Relaxed surfaces of In5Zn2Sc3Sn2O18 (P3)

Miller indices refer to the conventional cell with roughly a = 5.4 Å, c = 14.4 Å. A slab's termination, or an adsorbate's site, needn't be the most stable one. Unless it was free, the lattice is the bulk crystal's, which may come from another functional.

A (01-12) slab (15 In, 54 O, 9 Sc, 6 Sn and 6 Zn atoms), relaxed in r2SCAN with the first 30 atoms held:
90
Lattice="5.3802 0 0 0 17.1306 0 0 0 25.1649" pbc="T T F"
O 3.569 0.575 11.423
O 4.569 3.509 11.41
O 3.518 6.372 11.36
O 4.482 9.198 11.412
O 3.524 12.036 11.396
O 4.483 14.85 11.427
In 2.69 2.61 11.742
Sc 0 5.519 11.706
Sc 0 11.168 11.746
Sn 2.69 8.281 11.767
Sn 2.69 13.947 11.796
Sc 0 16.786 11.806
O 1.061 1.282 12.514
O 1.568 4.223 12.51
O 1.081 7.108 12.495
O 1.62 9.878 12.461
O 1.082 12.765 12.521
O 1.636 15.546 12.501
In 2.69 0.01 13.427
In 0 2.881 13.417
In 2.69 5.742 13.413
Zn 0 8.572 13.43
In 2.69 11.414 13.438
Zn 0 14.206 13.479
O 4.623 4.987 13.689
O 3.471 7.889 13.699
O 3.464 13.551 13.733
O 3.441 2.11 13.791
O 4.659 10.724 13.767
O 4.642 16.392 13.805
O 1.681 6.8 7.422
O 1.817 1.06 7.474
O 0.871 3.928 7.504
O 1.723 12.399 7.459
O 0.905 15.223 7.547
O 0.865 9.596 7.564
In 0.093 -0.002 7.833
Sc 2.533 2.871 7.856
Sc 2.517 8.539 7.93
Sc 2.515 14.175 7.936
Sn 0.127 5.746 7.994
Sn 0.119 11.432 8.025
O 4.261 1.653 8.463
O 3.818 4.572 8.501
O 4.276 7.317 8.479
O 3.801 10.242 8.52
O 4.296 12.998 8.506
O 3.755 15.875 8.475
In 2.715 0.306 9.467
In 5.33 3.15 9.483
Zn 2.774 5.956 9.543
In 5.318 8.877 9.507
In 5.33 14.626 9.483
Zn 2.761 11.649 9.569
O 1.939 2.49 9.773
O 0.856 5.384 9.851
O 1.945 8.224 9.857
O 0.83 11.046 9.887
O 1.939 13.888 9.884
O 0.752 16.744 9.889
O 0.81 8.876 15.228
O 0.836 14.572 15.238
O 1.769 0.262 15.271
O 0.918 3.155 15.286
O 1.879 6.051 15.295
O 1.76 11.71 15.251
In 5.365 5.147 15.713
Sc 2.664 8.071 15.678
Sn 5.345 10.824 15.702
Sc 2.693 13.722 15.718
Sn 5.352 16.48 15.735
Sc 2.725 2.192 15.79
O 4.392 1.016 16.436
O 4.339 12.453 16.415
O 3.719 9.679 16.461
O 3.725 15.354 16.5
O 3.768 3.852 16.591
O 4.275 6.775 16.577
Zn 2.509 11.196 17.188
Zn 2.498 16.823 17.231
In 0.179 2.571 17.298
In 2.594 5.486 17.31
In 0.091 8.346 17.303
In 0.148 13.963 17.289
O 0.768 10.312 17.543
O 1.97 1.594 17.605
O 1.925 7.469 17.606
O 1.979 13.072 17.557
O 0.771 15.95 17.575
O 0.799 4.556 17.705

A (01-11) slab (15 In, 54 O, 9 Sc, 6 Sn and 6 Zn atoms), relaxed in r2SCAN with the first 35 atoms held:
90
Lattice="5.3802 0 0 -2.6901 15.1106 0 0 0 28.6067" pbc="T T F"
O 4.569 2.477 11.882
In 2.69 1.522 11.97
Zn 2.69 10.837 12.216
O 0.774 10.139 12.292
O 1.061 0.04 12.373
O 3.518 5.255 12.574
Sc 0 4.342 12.689
In 0 13.685 12.925
O 1.568 2.881 13.13
O 1.951 12.864 13.097
O -0.898 7.971 13.356
Sn 2.69 6.993 13.462
In 0 1.35 13.658
O 3.441 0.509 13.82
O 1.081 5.673 13.861
O -1.856 10.717 14.075
Sc 0 9.788 14.189
In 2.69 4.115 14.395
O 4.623 3.314 14.465
O 1.62 8.356 14.546
O -0.897 13.427 14.833
Sn 2.69 12.459 14.955
Zn 0 6.844 15.143
O 3.471 6.115 15.226
O 1.082 11.13 15.35
O 0.879 1.076 15.568
Sc 2.69 0.089 15.7
In 2.69 9.588 15.886
O -0.722 8.836 16.026
O 1.636 13.821 16.05
O 1.879 3.914 16.315
In 0 2.958 16.403
Zn 0 12.274 16.648
O -1.916 11.576 16.724
O 3.751 1.477 16.805
O 2.025 1.025 7.369
In 0.212 0.257 7.654
O 1.533 13.815 7.668
O 0.892 3.876 8.195
Sc 2.578 2.842 8.357
O 4.298 1.522 8.629
O -0.86 11.423 8.604
In 2.776 12.367 8.609
O 1.773 6.617 8.881
Sn 0.157 5.549 9.146
In 0.213 14.916 9.097
O 3.826 4.273 9.327
O -1.759 14.24 9.377
O 0.92 9.33 9.724
Sc 2.55 8.246 9.834
O 1.943 1.893 10.007
In -0.005 2.718 9.994
O -1.047 6.922 10.039
O 1.663 12.137 10.323
Sn -0.051 10.987 10.427
Zn 2.783 5.418 10.706
O 0.855 4.65 10.833
O -1.645 9.671 10.883
O 0.93 14.807 11.063
Sc 2.71 13.763 11.337
In -0.026 8.202 11.466
O 1.95 7.364 11.578
O -1.074 12.388 11.572
O 0.794 6.674 16.942
Sc 2.626 5.725 17.199
In 5.359 0.01 17.343
O -0.782 14.276 17.539
O 4.286 4.33 17.603
O 1.759 9.37 17.706
Sn -0.042 8.377 17.911
O 0.827 1.903 18.268
In 2.767 2.86 18.333
O 3.706 7.091 18.369
O 0.891 12.188 18.439
Sc 2.695 11.107 18.632
In 0.039 5.591 18.835
O 1.879 4.721 18.872
O -1.031 9.767 18.994
O 1.664 14.91 19.216
Sn -0.086 13.885 19.448
Zn 2.498 8.325 19.464
O 0.749 7.432 19.568
O -1.524 12.361 19.809
Sc -0.021 1.43 20.006
O 3.809 2.491 20.067
In 0.179 11.018 20.217
O 1.98 10.072 20.297
O -1.403 14.978 20.587
Zn 2.614 13.568 20.739
O 0.861 12.94 21.043

A (10-10) slab (15 In, 54 O, 9 Sc, 6 Sn and 6 Zn atoms), relaxed in r2SCAN with the first 30 atoms held:
90
Lattice="5.3802 0 0 0 14.3743 0 0 0 27.6718" pbc="T T F"
O 3.471 3.455 12.109
O 1.62 5.797 12.153
O 1.951 10.531 12.165
O 3.751 12.93 12.181
In 0 0.089 12.255
Zn 0 4.174 12.255
Sc 0 7.268 12.255
In 0 11.366 12.255
O 3.524 8.187 12.433
O 1.879 1.025 12.466
O 4.659 5.797 13.709
O 0.751 12.93 13.703
O 4.258 1.025 13.777
Sc 2.69 2.55 13.808
In 2.69 6.555 13.808
O 1.082 8.187 13.773
Sn 2.69 9.574 13.808
In 2.69 13.78 13.808
O 0.828 3.455 13.981
O 4.483 10.531 13.99
O 1.933 1.025 15.182
O 3.464 8.187 15.218
O 3.771 3.455 15.334
O 1.636 10.531 15.27
In 0 1.809 15.361
Sn 0 4.834 15.361
Zn 0 8.875 15.361
Sc 0 11.95 15.361
O 3.569 12.93 15.54
O 1.792 5.797 15.562
O 3.724 6.016 7.329
O 1.452 13.035 7.285
O 3.821 9.738 7.552
In 2.85 0.126 7.712
O 4.657 0.948 7.696
In 2.613 11.334 7.696
O 0.687 4.077 7.842
Zn 2.524 4.582 7.829
Sc 2.728 7.657 7.934
O 0.745 8.002 7.959
In 5.292 6.004 8.764
O 3.618 12.812 8.942
Sc 0.007 2.617 8.963
O 1.605 1.071 9.051
In 0.128 13.802 9.066
Sn 5.244 9.373 9.215
O 3.519 3.501 9.271
O 1.948 6.026 9.28
O 1.455 10.683 9.277
O 3.752 8.027 9.534
O 4.606 0.986 10.488
O 4.247 10.564 10.609
In 2.704 1.86 10.694
O 1.11 3.413 10.681
Sn 2.702 4.863 10.736
Sc 2.695 11.92 10.704
O 4.564 5.704 10.838
O 0.731 8.398 10.806
Zn 2.582 8.82 10.848
O 0.917 12.98 10.867
O 0.783 3.44 16.772
Zn 2.661 4.143 16.768
O 4.334 5.843 16.85
In 2.765 0.1 16.859
Sc 2.647 7.237 16.859
O 4.571 10.553 16.865
In 2.651 11.38 16.882
O 1.106 12.944 16.907
O 4.627 0.994 17.146
O 0.869 8.292 17.109
O 1.599 1.065 18.295
O 3.659 3.433 18.358
O 1.813 5.721 18.436
O 3.75 8.124 18.392
O 3.642 12.906 18.419
Sc 0.019 2.484 18.485
Sn 5.275 9.586 18.513
In 0.147 13.85 18.643
In 5.292 6.577 18.69
O 1.536 10.837 18.722
Sn 2.797 4.564 19.718
Zn 2.576 8.92 19.717
O 0.809 8.301 19.824
O 4.601 1.067 19.884
Sc 2.72 11.966 19.861
O 3.951 10.344 19.967
In 2.579 1.138 20.104
O 1.616 3.065 20.283
O 4.304 5.615 20.299
O 1.644 13.597 20.36
